Relaxed point defects in ZnAl2GeN4 (I-42m)

Each is one defect in a periodic cell, named by the atoms that it adds and removes. Nearby atoms may have rearranged, and its site needn't be the most stable one. Unless it was free, the lattice is the bulk crystal's, which may come from another functional.

Ni in place of one Ge atom (Al20Ge9N40NiZn10, charge -2, atomic moments summing to 1.8 μB), loosely relaxed in r2SCAN:
80
Lattice="-4.4616 0 8.7248 -8.9233 4.4616 0 -6.6925 -6.6925 -4.3624" pbc="T T T"
Zn -15.616 -2.229 -4.338
N -7.889 -5.5 -3.226
N -9.978 -3.415 -3.226
Al -11.157 -4.461 -2.182
Al -6.681 -4.475 -2.184
Al -13.404 -2.205 -2.186
Al -8.931 -2.238 -2.189
Al -11.161 -0.001 -2.192
N -14.528 -1.126 -1.252
N -10.114 -5.644 -1.158
N -12.206 -3.278 -1.159
N -7.75 -3.274 -1.159
N -10.117 -1.191 -1.158
N -5.656 -1.189 -1.154
N -12.197 1.19 -1.162
N -7.741 1.174 -1.149
Zn -8.882 -4.51 0.024
Zn -13.42 -4.425 0.03
Ni -15.578 -2.278 -0.006
Ge -11.171 -2.233 0
Ge -6.696 -2.25 -0.005
Zn -13.434 -0.046 -0.038
Zn -8.926 -0.016 -0.014
Zn -4.473 -0.012 0
Ge -11.16 2.225 -0.003
Ge -6.693 2.228 0
N -10.116 -3.268 1.145
N -5.645 -3.279 1.146
N -12.207 -1.18 1.147
N -7.737 -1.188 1.142
N -3.305 -1.191 1.122
N -10.105 1.156 1.114
N -5.647 1.174 1.147
N -7.732 3.263 1.139
N -16.704 -1.143 1.214
N -14.497 -3.349 1.273
Al -11.148 -4.46 2.189
Al -17.821 -2.21 2.169
Al -13.394 -2.247 2.186
Al -8.926 -2.233 2.179
Al -4.461 -2.237 2.174
Al -15.638 -0.023 2.163
Al -11.161 0.005 2.17
Al -6.692 -0.001 2.184
Al -2.22 -0.015 2.177
Al -8.947 2.245 2.176
N -10.03 3.367 3.105
N -9.983 -5.512 3.237
N -16.809 -3.432 3.22
N -12.31 -3.408 3.241
N -7.871 -3.389 3.229
N -14.424 -1.034 3.221
N -9.968 -1.032 3.207
N -5.504 -1.047 3.217
N -12.341 1.046 3.213
N -7.874 1.046 3.206
Zn -15.613 -2.234 4.33
Zn -11.106 2.277 4.327
Ge -13.383 -4.463 4.354
Ge -8.925 -4.451 4.36
Zn -11.148 -2.216 4.36
Zn -6.693 -2.222 4.364
Ge -13.385 0.007 4.356
Ge -8.922 0.016 4.36
Ge -4.446 0.002 4.365
N -9.971 -3.383 5.489
N -16.775 -1.047 5.476
N -12.343 -1.042 5.511
N -7.872 -1.035 5.512
N -9.972 1.044 5.514
N -5.495 1.039 5.515
N -14.427 1.054 5.513
N -12.332 3.409 5.513
Al -8.924 -2.231 6.537
Al -11.155 0.002 6.537
Al -13.377 2.235 6.543
Al -6.686 0.006 6.55
Al -8.903 2.236 6.55
N -5.64 -1.187 7.582
N -7.742 1.152 7.604

Ni in place of one Ge atom (Al20Ge9N40NiZn10, charge -4), loosely relaxed in r2SCAN:
80
Lattice="-4.4616 0 8.7248 -8.9233 4.4616 0 -6.6925 -6.6925 -4.3624" pbc="T T T"
Zn -6.696 -6.678 -4.333
N -7.912 -5.477 -3.245
N -9.982 -3.408 -3.235
Al -6.683 -4.506 -2.162
Al -11.168 -4.446 -2.189
Al -8.935 -2.242 -2.191
Al -11.171 -0.009 -2.185
Al -13.453 -2.221 -2.131
N -10.142 -5.625 -1.165
N -12.182 -3.262 -1.165
N -7.754 -3.276 -1.167
N -10.106 -1.186 -1.157
N -5.662 -1.204 -1.152
N -14.539 -1.129 -1.22
N -7.735 1.173 -1.158
N -12.182 1.188 -1.146
Zn -8.858 -4.544 0.018
Zn -13.512 -4.334 -0.033
Ni -15.627 -2.656 0.001
Ge -6.692 -2.273 -0.004
Ge -11.165 -2.226 0.005
Zn -13.457 -0.076 -0.03
Zn -8.922 -0.005 -0.01
Zn -4.483 0.009 -0.034
Ge -11.147 2.232 0.013
Ge -6.696 2.24 -0.004
N -10.113 -3.268 1.142
N -7.735 -1.201 1.133
N -3.34 -1.18 1.088
N -10.069 1.173 1.122
N -5.656 1.173 1.145
N -7.733 3.27 1.124
N -5.636 -3.276 1.163
N -16.701 -1.13 1.215
N -12.168 -1.141 1.154
N -14.386 -3.326 1.346
Al -17.786 -2.225 2.126
Al -2.269 0.018 2.141
Al -11.154 -4.461 2.176
Al -13.345 -2.199 2.202
Al -8.922 -2.245 2.179
Al -4.44 -2.237 2.181
Al -15.634 -0.042 2.152
Al -11.133 0.04 2.183
Al -6.689 -0.02 2.181
Al -8.911 2.305 2.254
N -10.151 3.353 2.997
N -9.989 -5.52 3.226
N -16.81 -3.428 3.229
N -7.867 -3.389 3.238
N -5.495 -1.055 3.214
N -14.411 -1.018 3.237
N -9.968 -1.047 3.203
N -7.872 0.99 3.201
N -12.32 1.061 3.236
N -12.278 -3.389 3.255
Ge -13.396 -4.443 4.319
Zn -15.619 -2.226 4.321
Ge -8.927 -4.473 4.36
Zn -11.132 -2.219 4.381
Zn -6.686 -2.225 4.366
Ge -13.376 0.028 4.363
Ge -8.914 -0.018 4.364
Ge -4.459 0.014 4.368
Zn -11.014 2.366 4.397
N -9.963 -3.392 5.501
N -16.78 -1.061 5.487
N -7.861 -1.054 5.528
N -12.35 -1.045 5.514
N -9.968 0.988 5.517
N -14.429 1.055 5.529
N -5.515 1.059 5.495
N -12.363 3.416 5.522
Al -11.154 -0.015 6.537
Al -6.693 0.03 6.544
Al -8.932 2.313 6.451
Al -8.916 -2.247 6.553
Al -13.385 2.248 6.553
N -5.647 -1.169 7.584
N -7.77 1.179 7.575

Ni in place of one Ge atom (Al20Ge9N40NiZn10, charge -3, atomic moments summing to 1.1 μB), loosely relaxed in r2SCAN:
80
Lattice="-4.4616 0 8.7248 -8.9233 4.4616 0 -6.6925 -6.6925 -4.3624" pbc="T T T"
Zn -6.696 -6.685 -4.337
N -7.896 -5.494 -3.225
N -9.98 -3.412 -3.229
Al -11.157 -4.457 -2.183
Al -6.686 -4.47 -2.181
Al -8.937 -2.235 -2.187
Al -11.171 -0.006 -2.188
Al -13.437 -2.228 -2.147
N -14.513 -1.087 -1.263
N -10.122 -5.637 -1.159
N -12.184 -3.274 -1.161
N -7.758 -3.268 -1.161
N -10.114 -1.184 -1.155
N -5.66 -1.191 -1.155
N -12.191 1.194 -1.153
N -7.743 1.171 -1.155
Ni -15.456 -2.394 -0.103
Zn -8.858 -4.537 0.024
Zn -13.463 -4.376 -0.006
Ge -6.698 -2.255 -0.006
Ge -11.164 -2.234 0.003
Zn -13.438 -0.047 -0.028
Zn -8.928 -0.008 -0.009
Zn -4.475 -0.012 -0.002
Ge -11.151 2.228 0.008
Ge -6.699 2.23 -0.006
N -10.111 -3.269 1.147
N -7.739 -1.191 1.14
N -3.312 -1.19 1.119
N -10.087 1.167 1.126
N -5.652 1.176 1.146
N -7.735 3.264 1.123
N -5.648 -3.276 1.153
N -16.696 -1.155 1.211
N -12.199 -1.174 1.15
N -14.479 -3.363 1.3
Al -11.153 -4.46 2.179
Al -17.812 -2.206 2.158
Al -13.396 -2.241 2.184
Al -8.925 -2.237 2.183
Al -4.46 -2.236 2.177
Al -15.644 -0.039 2.153
Al -11.153 0.014 2.17
Al -6.694 -0.006 2.184
Al -2.227 -0.007 2.184
Al -8.923 2.284 2.224
N -10.071 3.358 3.098
N -9.992 -5.51 3.237
N -16.812 -3.435 3.219
N -12.306 -3.405 3.242
N -7.871 -3.388 3.235
N -14.424 -1.033 3.227
N -9.971 -1.034 3.209
N -5.502 -1.047 3.217
N -12.342 1.045 3.215
N -7.872 1.025 3.206
Ge -13.387 -4.458 4.348
Zn -15.623 -2.233 4.327
Zn -11.108 2.289 4.335
Ge -8.924 -4.463 4.365
Zn -11.149 -2.217 4.361
Zn -6.694 -2.221 4.363
Ge -13.39 0.01 4.356
Ge -8.921 0.01 4.361
Ge -4.448 0.007 4.367
N -9.969 -3.377 5.487
N -16.781 -1.061 5.485
N -12.348 -1.041 5.51
N -7.873 -1.037 5.518
N -9.974 1.041 5.513
N -5.503 1.046 5.503
N -14.433 1.054 5.517
N -12.338 3.409 5.518
Al -8.922 -2.236 6.544
Al -11.157 0 6.534
Al -6.685 0.013 6.545
Al -13.382 2.239 6.545
Al -8.905 2.243 6.545
N -5.642 -1.182 7.582
N -7.747 1.148 7.606

Ni in place of one Ge atom (Al20Ge9N40NiZn10, charge -1, atomic moments summing to 2.6 μB), relaxed in r2SCAN:
80
Lattice="-4.4616 0 8.7248 -8.9233 4.4616 0 -6.6925 -6.6925 -4.3624" pbc="T T T"
N -7.881 -5.507 -3.221
N -9.972 -3.416 -3.222
Al -11.154 -4.462 -2.183
Al -6.687 -4.473 -2.177
Al -13.395 -2.226 -2.178
Al -8.925 -2.236 -2.186
Al -11.158 -0.003 -2.187
N -10.11 -5.646 -1.153
N -12.199 -3.28 -1.153
N -7.743 -3.276 -1.153
N -14.544 -1.16 -1.19
N -10.11 -1.188 -1.153
N -5.648 -1.187 -1.15
N -12.2 1.184 -1.152
N -7.74 1.181 -1.15
Zn -8.9 -4.489 0.007
Zn -13.408 -4.436 0.009
Ni -15.616 -2.232 -0.005
Ge -11.159 -2.233 -0.002
Ge -6.692 -2.239 -0.003
Zn -13.41 -0.026 -0.019
Zn -8.924 -0.005 -0.01
Zn -4.463 -0.004 -0.002
Ge -11.155 2.227 -0.002
Ge -6.691 2.229 -0.002
Zn -8.921 4.458 0.01
N -10.107 -3.278 1.142
N -5.642 -3.278 1.146
N -12.2 -1.181 1.144
N -7.739 -1.186 1.142
N -3.286 -1.187 1.136
N -10.102 1.173 1.133
N -5.645 1.179 1.145
N -7.735 3.269 1.143
N -14.545 -3.302 1.179
N -16.688 -1.16 1.181
Al -11.154 -4.462 2.179
Al -17.836 -2.224 2.171
Al -13.396 -2.236 2.167
Al -8.924 -2.234 2.178
Al -4.46 -2.233 2.178
Al -15.622 -0.012 2.169
Al -11.155 0.001 2.175
Al -6.692 -0.002 2.18
Al -2.22 -0.007 2.186
Al -8.929 2.24 2.188
N -9.98 -5.511 3.223
N -16.805 -3.423 3.214
N -12.331 -3.412 3.219
N -7.874 -3.405 3.22
N -14.427 -1.042 3.216
N -9.969 -1.044 3.212
N -5.506 -1.047 3.214
N -12.337 1.046 3.215
N -7.873 1.042 3.211
N -9.996 3.388 3.175
Zn -15.615 -2.235 4.344
Zn -11.13 2.255 4.349
Ge -13.384 -4.463 4.356
Ge -8.923 -4.461 4.359
Zn -11.155 -2.229 4.359
Zn -6.691 -2.229 4.358
Ge -13.384 0.001 4.358
Ge -8.922 0.004 4.36
Ge -4.456 0.001 4.362
N -9.971 -3.404 5.499
N -16.789 -1.052 5.494
N -12.339 -1.047 5.508
N -7.873 -1.046 5.509
N -14.431 1.047 5.508
N -9.973 1.041 5.509
N -5.507 1.046 5.505
N -12.338 3.411 5.51
Al -8.923 -2.233 6.54
Al -11.154 0 6.54
Al -6.691 0.004 6.543
Al -13.384 2.232 6.541
Al -8.917 2.241 6.53
N -5.645 -1.185 7.577
N -7.744 1.174 7.582

Ni in place of one Ge atom (Al40Ge19N80NiZn20, atomic moments summing to 1.7 μB), loosely relaxed in r2SCAN:
160
Lattice="8.9233 4.4616 -8.7248 4.4616 -8.9233 -8.7248 -4.4616 8.9233 -8.7248" pbc="T T T"
N 7.915 3.4 -22.989
Zn 6.726 2.25 -21.818
Zn 6.729 6.678 -21.806
N 7.87 1.041 -20.664
N 5.526 3.416 -20.667
N 5.521 7.869 -20.671
N 7.911 5.53 -20.638
Al 6.688 -0.001 -19.628
Al 11.147 0.005 -19.638
Al 4.469 2.236 -19.632
Al 8.905 2.222 -19.618
Al 6.721 4.454 -19.632
Al 4.47 6.688 -19.637
N 7.737 -1.184 -18.594
N 5.642 1.183 -18.589
N 10.102 1.177 -18.591
N 3.278 3.28 -18.599
N 7.735 3.27 -18.577
N 5.656 5.642 -18.601
N 5.651 10.105 -18.606
Ge 11.152 -2.229 -17.459
Ge 2.223 2.233 -17.454
Zn 4.465 4.46 -17.452
Ge 6.702 6.691 -17.453
Zn 4.47 8.92 -17.461
Ge 6.693 -2.228 -17.442
Zn 4.457 0.002 -17.441
Zn 8.919 -0.002 -17.446
Ge 6.686 2.228 -17.437
N 7.743 -3.274 -16.296
N 12.203 -3.268 -16.319
N 1.186 -1.19 -16.323
N 5.643 -1.182 -16.296
N 10.111 -1.181 -16.306
N 3.264 1.186 -16.297
N 7.738 1.182 -16.295
N 1.18 3.291 -16.315
N 5.636 3.277 -16.295
N 3.279 5.646 -16.31
N 7.739 5.645 -16.298
N 5.648 7.736 -16.309
N 3.283 10.099 -16.315
Al 11.183 -4.45 -15.269
Al 4.451 -2.225 -15.265
Al 8.936 -2.232 -15.265
Al 2.203 -0.008 -15.27
Al 6.693 -0.002 -15.26
Al -0.017 2.249 -15.284
Al 4.453 2.226 -15.261
Al 8.922 2.234 -15.266
Al 2.226 4.466 -15.273
Al 6.689 4.461 -15.265
Al 4.462 6.692 -15.273
Al 2.236 8.924 -15.273
Al 4.481 11.142 -15.286
N 1.01 1.066 -14.264
N 5.505 -3.406 -14.233
N 9.99 -3.413 -14.23
N 7.883 -1.051 -14.232
N 3.397 -1.042 -14.231
N 5.504 1.044 -14.231
N 9.974 1.054 -14.233
N -1.051 3.427 -14.237
N 3.401 3.411 -14.232
N 7.874 3.416 -14.232
N 1.048 5.516 -14.24
N 5.501 5.506 -14.233
N 3.416 7.875 -14.239
N 1.062 9.978 -14.232
N 5.514 9.964 -14.238
Ge 4.455 -4.454 -13.091
Ge 8.938 -4.46 -13.086
Zn 2.197 -2.211 -13.082
Zn 6.693 -2.228 -13.085
Ni 0 0.003 -13.09
Ge 4.448 0.003 -13.086
Ge 8.932 -0.002 -13.09
Zn 2.198 2.216 -13.094
Zn 6.691 2.229 -13.089
Ge 0.004 4.467 -13.092
Ge 4.454 4.459 -13.085
Zn 2.231 6.695 -13.091
Zn 6.688 6.694 -13.087
Ge 0.008 8.93 -13.085
Ge 4.459 8.925 -13.091
N 5.503 -5.502 -11.944
N 3.403 -3.404 -11.947
N 7.881 -3.417 -11.943
N 1.013 -1.064 -11.913
N 5.506 -1.04 -11.944
N 7.883 1.045 -11.944
N 3.397 1.05 -11.942
N 1.053 3.426 -11.942
N 5.504 3.411 -11.942
N -1.041 5.512 -11.942
N 3.412 5.512 -11.942
N 7.873 5.51 -11.943
N 1.05 7.877 -11.942
N 5.503 7.878 -11.943
N -1.042 9.978 -11.942
Al 4.458 -6.689 -10.911
Al 6.691 -4.459 -10.91
Al 4.455 -2.222 -10.913
Al 2.204 0.01 -10.908
Al 6.695 0.002 -10.91
Al 0.021 2.245 -10.895
Al 4.455 2.23 -10.907
Al 8.927 2.232 -10.911
Al -2.222 4.461 -10.911
Al 2.235 4.466 -10.905
Al 6.688 4.462 -10.91
Al 0.005 6.694 -10.907
Al 4.458 6.694 -10.908
Al -2.226 8.927 -10.91
N 5.644 -7.737 -9.88
N 3.272 -5.64 -9.881
N 5.641 -3.271 -9.879
N 3.269 -1.178 -9.877
N 7.745 -1.186 -9.879
N 1.186 1.193 -9.855
N 5.646 1.186 -9.874
N -1.176 3.287 -9.866
N 3.282 3.284 -9.863
N 7.741 3.279 -9.88
N 1.189 5.649 -9.869
N 5.64 5.646 -9.875
N -1.177 7.744 -9.876
Zn 4.454 -4.454 -8.737
Ge 2.221 -2.225 -8.729
Ge 6.692 -2.228 -8.731
Zn 0 0.001 -8.721
Zn 4.458 0.007 -8.729
Ge 2.237 2.235 -8.716
Ge 6.701 2.234 -8.729
Zn 0.006 4.468 -8.721
Zn 4.468 4.465 -8.715
Ge -2.224 6.692 -8.736
N 3.276 -3.27 -7.586
N 1.184 -1.179 -7.573
N 5.645 -1.18 -7.585
N 3.288 1.191 -7.57
N 1.188 3.284 -7.572
N 5.66 3.28 -7.571
N -1.185 5.647 -7.581
Al 2.229 -4.452 -6.548
Al 4.461 -2.226 -6.548
Al 2.235 0.005 -6.541
Al 0.003 2.233 -6.542
Al 4.471 2.239 -6.535
Al -2.228 4.458 -6.548
Al 2.231 4.468 -6.536
N 3.423 -1.039 -5.509
N 1.05 1.05 -5.508
N -1.048 3.413 -5.51
N 3.421 3.423 -5.506
Zn 2.237 -2.227 -4.362
Ge 0 0.002 -4.363
Zn 2.233 2.238 -4.364
N 1.051 -1.043 -3.219
Zn 0 0.002 -0.008

Ni in place of one Ge atom (Al40Ge19N80NiZn20, charge +2), relaxed in r2SCAN:
160
Lattice="8.9233 4.4616 -8.7248 4.4616 -8.9233 -8.7248 -4.4616 8.9233 -8.7248" pbc="T T T"
N 7.905 3.442 -22.93
Zn 6.681 2.226 -21.797
Zn 6.688 6.707 -21.827
N 7.865 1.047 -20.678
N 5.503 3.405 -20.675
N 7.905 5.48 -20.694
N 5.52 7.865 -20.669
Al 6.684 -0.007 -19.627
Al 11.15 0.001 -19.636
Al 4.449 2.225 -19.625
Al 8.881 2.217 -19.626
Al 6.676 4.419 -19.625
Al 4.46 6.688 -19.633
N 7.74 -1.181 -18.596
N 5.641 1.185 -18.591
N 10.102 1.204 -18.614
N 3.272 3.275 -18.588
N 7.736 3.275 -18.594
N 5.659 5.636 -18.612
N 5.65 10.102 -18.598
Ge 11.149 -2.222 -17.461
Zn 8.921 0.004 -17.455
Ge 6.699 6.683 -17.453
Zn 4.471 8.921 -17.452
Ge 6.694 -2.229 -17.449
Zn 4.46 -0.003 -17.444
Ge 2.221 2.226 -17.446
Ge 6.685 2.225 -17.437
Zn 4.459 4.455 -17.447
N 7.742 -3.276 -16.302
N 12.199 -3.273 -16.304
N 1.189 -1.187 -16.305
N 5.645 -1.182 -16.302
N 10.109 -1.178 -16.307
N 3.261 1.18 -16.284
N 7.744 1.185 -16.304
N 1.174 3.267 -16.288
N 5.64 3.276 -16.301
N 3.278 5.64 -16.308
N 7.741 5.642 -16.306
N 5.65 7.733 -16.312
N 3.289 10.121 -16.288
Al 11.14 -4.417 -15.272
Al 4.471 -2.239 -15.271
Al 8.916 -2.219 -15.271
Al 2.247 -0.043 -15.272
Al 6.696 0 -15.268
Al -0.042 2.25 -15.273
Al 4.462 2.227 -15.261
Al 8.925 2.237 -15.267
Al 2.227 4.465 -15.267
Al 6.693 4.459 -15.266
Al 4.464 6.686 -15.273
Al 2.237 8.922 -15.267
Al 4.506 11.138 -15.274
N 5.511 -3.414 -14.231
N 9.97 -3.401 -14.22
N 3.417 -1.057 -14.22
N 7.876 -1.045 -14.231
N 1.02 1.021 -14.205
N 5.51 1.046 -14.234
N 9.974 1.055 -14.232
N -1.056 3.422 -14.223
N 3.403 3.407 -14.23
N 7.877 3.416 -14.234
N 1.045 5.514 -14.239
N 5.505 5.503 -14.235
N 3.419 7.873 -14.239
N 1.06 9.981 -14.23
N 5.52 9.965 -14.224
Ge 4.462 -4.463 -13.093
Ge 8.91 -4.458 -13.085
Zn 2.239 -2.243 -13.103
Zn 6.694 -2.229 -13.085
Ni 0.001 0 -13.086
Ge 4.478 -0.001 -13.085
Ge 8.926 0.004 -13.093
Zn 2.244 2.238 -13.073
Zn 6.7 2.232 -13.09
Ge 0.003 4.478 -13.088
Ge 4.464 4.463 -13.081
Zn 2.232 6.694 -13.088
Zn 6.693 6.688 -13.084
Ge -0.001 8.925 -13.08
Ge 4.46 8.909 -13.088
N 1.021 -1.016 -11.97
N 3.422 1.06 -11.951
N 1.061 3.417 -11.954
N 5.503 -5.503 -11.94
N 3.406 -3.402 -11.944
N 7.873 -3.417 -11.935
N 5.514 -1.042 -11.935
N 7.885 1.044 -11.939
N 5.515 3.415 -11.942
N -1.042 5.511 -11.939
N 3.416 5.511 -11.942
N 7.877 5.51 -11.941
N 1.048 7.876 -11.942
N 5.506 7.876 -11.939
N -1.051 9.973 -11.941
Al 4.459 -6.691 -10.909
Al 6.686 -4.462 -10.902
Al 4.466 -2.224 -10.908
Al 2.25 0.046 -10.901
Al 6.702 0.003 -10.902
Al 0.045 2.247 -10.902
Al 4.477 2.24 -10.901
Al 8.929 2.232 -10.908
Al -2.224 4.462 -10.912
Al 2.242 4.471 -10.903
Al 6.698 4.463 -10.908
Al 0.004 6.696 -10.905
Al 4.461 6.691 -10.905
Al -2.234 8.924 -10.908
N 5.641 -7.739 -9.868
N 3.276 -5.638 -9.874
N 5.64 -3.275 -9.867
N 3.267 -1.171 -9.888
N 7.748 -1.183 -9.867
N 1.189 1.188 -9.869
N 5.654 1.189 -9.864
N -1.176 3.261 -9.889
N 3.284 3.278 -9.866
N 7.746 3.28 -9.868
N 1.185 5.645 -9.871
N 5.646 5.642 -9.869
N -1.182 7.744 -9.869
Zn 4.455 -4.457 -8.729
Ge 2.227 -2.218 -8.729
Ge 6.694 -2.229 -8.725
Zn 0.001 0.001 -8.719
Zn 4.466 0.01 -8.723
Ge 2.24 2.239 -8.712
Ge 6.704 2.238 -8.722
Zn 0.005 4.46 -8.729
Zn 4.465 4.468 -8.718
Ge -2.223 6.686 -8.736
N 3.276 -3.269 -7.587
N 1.185 -1.177 -7.582
N 5.647 -1.175 -7.584
N 3.286 1.188 -7.576
N 1.182 3.28 -7.579
N 5.665 3.285 -7.56
N -1.183 5.642 -7.582
Al 2.225 -4.446 -6.549
Al 4.462 -2.222 -6.549
Al 2.233 0.005 -6.54
Al 0.002 2.227 -6.542
Al 4.464 2.237 -6.537
Al -2.222 4.448 -6.549
Al 2.23 4.465 -6.543
N 3.421 -1.039 -5.51
N 1.049 1.048 -5.509
N -1.047 3.41 -5.508
N 3.416 3.419 -5.51
Zn 2.233 -2.224 -4.359
Ge 0.002 0.001 -4.363
Zn 2.227 2.233 -4.366
N 1.049 -1.046 -3.216
Zn 0.001 0.001 -0.006

Ni in place of one Ge atom (Al40Ge19N80NiZn20, charge +1, atomic moments summing to 0.9 μB), relaxed in r2SCAN:
160
Lattice="8.9233 4.4616 -8.7248 4.4616 -8.9233 -8.7248 -4.4616 8.9233 -8.7248" pbc="T T T"
N 7.913 3.454 -22.987
Zn 6.716 2.257 -21.812
Zn 6.717 6.673 -21.815
N 7.871 1.061 -20.671
N 5.517 3.413 -20.671
N 5.528 7.857 -20.671
N 7.912 5.473 -20.639
Al 6.689 0.004 -19.63
Al 11.144 0.012 -19.638
Al 4.459 2.233 -19.63
Al 8.889 2.235 -19.611
Al 6.69 4.43 -19.609
Al 4.466 6.687 -19.631
N 7.738 -1.178 -18.599
N 5.641 1.186 -18.591
N 10.102 1.201 -18.601
N 3.275 3.281 -18.596
N 7.732 3.274 -18.568
N 5.653 5.639 -18.599
N 5.652 10.099 -18.609
Ge 6.693 -2.227 -17.45
Ge 11.144 -2.217 -17.47
Zn 8.919 0.005 -17.453
Ge 2.224 2.231 -17.454
Zn 4.469 8.923 -17.458
Zn 4.46 -0.001 -17.449
Ge 6.681 2.223 -17.43
Zn 4.458 4.457 -17.443
Ge 6.696 6.689 -17.448
N 7.742 -3.272 -16.302
N 12.195 -3.267 -16.332
N 1.191 -1.189 -16.333
N 5.643 -1.182 -16.303
N 10.107 -1.176 -16.309
N 3.265 1.181 -16.298
N 7.74 1.182 -16.295
N 1.175 3.273 -16.302
N 5.635 3.275 -16.292
N 3.275 5.644 -16.304
N 7.737 5.648 -16.296
N 5.646 7.74 -16.306
N 3.287 10.118 -16.303
Al 11.155 -4.424 -15.29
Al 4.462 -2.232 -15.271
Al 8.924 -2.223 -15.271
Al 2.231 -0.032 -15.29
Al 6.693 -0.004 -15.263
Al -0.032 2.236 -15.291
Al 4.453 2.224 -15.262
Al 8.926 2.233 -15.263
Al 2.223 4.462 -15.271
Al 6.689 4.46 -15.263
Al 4.46 6.692 -15.27
Al 2.24 8.93 -15.271
Al 4.496 11.155 -15.293
N 1.01 1.013 -14.262
N 5.507 -3.407 -14.232
N 9.981 -3.405 -14.23
N 3.406 -1.05 -14.23
N 7.879 -1.048 -14.231
N 5.504 1.044 -14.233
N 9.978 1.049 -14.231
N -1.05 3.41 -14.231
N 3.393 3.399 -14.229
N 7.877 3.415 -14.233
N 1.045 5.51 -14.237
N 5.498 5.504 -14.233
N 3.418 7.882 -14.237
N 1.069 9.992 -14.23
N 5.513 9.982 -14.232
Ge 8.926 -4.455 -13.087
Ge 4.453 -4.449 -13.091
Zn 2.208 -2.206 -13.091
Zn 6.693 -2.228 -13.084
Ni 0 0.003 -13.088
Ge 4.46 0 -13.086
Ge 8.934 -0.006 -13.091
Zn 2.208 2.21 -13.087
Zn 6.696 2.227 -13.091
Ge 0.004 4.463 -13.09
Ge 4.453 4.456 -13.086
Zn 2.232 6.696 -13.092
Zn 6.686 6.695 -13.086
Ge 0.009 8.935 -13.085
Ge 4.459 8.93 -13.09
N 5.501 -5.495 -11.944
N 3.396 -3.39 -11.946
N 7.879 -3.414 -11.94
N 1.011 -1.006 -11.915
N 5.508 -1.041 -11.939
N 7.886 1.04 -11.944
N 3.407 1.055 -11.946
N 1.053 3.408 -11.946
N 5.508 3.412 -11.946
N -1.039 5.507 -11.943
N 3.411 5.51 -11.945
N 7.874 5.513 -11.945
N 1.053 7.882 -11.945
N 5.502 7.885 -11.944
N -1.045 9.98 -11.945
Al 4.457 -6.685 -10.914
Al 6.688 -4.457 -10.907
Al 4.459 -2.219 -10.906
Al 2.233 0.037 -10.886
Al 6.698 0.001 -10.908
Al 0.035 2.233 -10.887
Al 4.465 2.236 -10.906
Al 8.929 2.23 -10.914
Al -2.22 4.455 -10.913
Al 2.236 4.465 -10.906
Al 6.691 4.464 -10.914
Al 0.008 6.695 -10.913
Al 4.456 6.696 -10.913
Al -2.229 8.928 -10.914
N 5.644 -7.733 -9.881
N 3.273 -5.632 -9.884
N 5.64 -3.271 -9.873
N 3.271 -1.171 -9.875
N 7.746 -1.184 -9.873
N 5.65 1.187 -9.872
N -1.177 3.267 -9.877
N 3.283 3.281 -9.867
N 7.742 3.279 -9.881
N 1.186 5.646 -9.874
N 5.64 5.648 -9.881
N -1.178 7.743 -9.881
N 1.192 1.193 -9.844
Zn 4.455 -4.455 -8.733
Ge 2.23 -2.221 -8.722
Ge 6.693 -2.228 -8.726
Zn 0 0.002 -8.708
Zn 4.466 0.012 -8.72
Ge 2.243 2.245 -8.706
Ge 6.699 2.238 -8.73
Zn 0.006 4.463 -8.727
Zn 4.463 4.471 -8.723
Ge -2.22 6.685 -8.747
N 3.279 -3.271 -7.581
N 1.188 -1.179 -7.572
N 5.649 -1.175 -7.58
N 3.289 1.192 -7.568
N 1.184 3.286 -7.571
N 5.66 3.288 -7.574
N -1.183 5.645 -7.586
Al 2.23 -4.455 -6.547
Al 4.465 -2.223 -6.545
Al 2.236 0.008 -6.538
Al -0.001 2.236 -6.538
Al 4.471 2.245 -6.538
Al -2.229 4.462 -6.548
Al 2.232 4.471 -6.538
N 3.426 -1.036 -5.508
N 1.048 1.053 -5.508
N -1.053 3.42 -5.507
N 3.421 3.425 -5.508
Zn 2.238 -2.226 -4.36
Ge 0.001 0.004 -4.364
Zn 2.23 2.241 -4.367
N 1.05 -1.044 -3.219
Zn 0 0.004 -0.02
